Relaxed structures from a DFT study of gaseous n-C3F7; name: heptafluoropropyl radical

They can include metastable forms and fragments. An ion may have rearranged or come apart. Learned potentials proposed many of the starting structures.

The neutral form of the molecule with SMILES F[C](F)C(F)(F)C(F)(F)F (3 C and 7 F atoms, doublet), relaxed in ωB97X-D3(BJ):
10
pbc="F F F"
F 1.964 1.003 0.228
C 1.442 -0.195 0.402
F 1.365 -0.52 1.677
C 0.195 -0.486 -0.42
F -0.134 -1.78 -0.245
F 0.481 -0.264 -1.717
C -1.054 0.371 -0.062
F -1.383 0.185 1.218
F -0.791 1.665 -0.254
F -2.085 0.022 -0.827

The cation of the molecule with SMILES F[C](F)C(F)(F)C(F)(F)F (3 C and 7 F atoms, charge +1, singlet), relaxed in ωB97X-D3(BJ):
10
pbc="F F F"
F 1.793 1.385 0.103
C 1.36 0.273 -0.222
F 1.915 -0.296 -1.169
C 0.145 -0.38 0.524
F 0.176 0.066 1.768
F 0.315 -1.69 0.459
C -1.177 0.064 -0.211
F -1.219 1.393 -0.193
F -1.105 -0.361 -1.468
F -2.203 -0.454 0.409

The anion of the molecule with SMILES F[C](F)C(F)(F)C(F)(F)F (3 C and 7 F atoms, charge -1, singlet), relaxed in ωB97X-D3(BJ):
10
pbc="F F F"
F -1.254 -1.386 1.008
C -1.299 -0.736 -0.265
F -2.543 -0.04 -0.201
C -0.29 0.396 -0.107
F -0.38 1.242 -1.18
F -0.422 1.211 1.009
C 1.186 -0.076 -0.073
F 1.461 -0.834 0.995
F 1.522 -0.768 -1.168
F 2.019 0.992 -0.018

The neutral form of the molecule with SMILES F[C]C(F)(F)C(F)(F)F (3 C and 6 F atoms, singlet), relaxed in ωB97X-D3(BJ):
9
pbc="F F F"
F 2.093 -1.282 0.598
C 1.174 -1.151 -0.3
C 0.497 0.231 -0.011
F 0.814 0.776 1.178
F 0.953 1.04 -0.997
C -1.042 0.127 -0.104
F -1.466 -0.768 0.798
F -1.611 1.302 0.154
F -1.413 -0.275 -1.316

The anion of the molecule with SMILES F[C]C(F)(F)C(F)(F)F (3 C and 6 F atoms, charge -1, doublet), relaxed in ωB97X-D3(BJ):
9
pbc="F F F"
F 2.429 -1.095 0.172
C 1.039 -1.286 -0.047
C 0.49 0.088 0.081
F 0.698 0.711 1.321
F 0.998 1.031 -0.825
C -1.04 0.118 -0.127
F -1.691 -0.628 0.779
F -1.525 1.377 -0.009
F -1.397 -0.316 -1.345
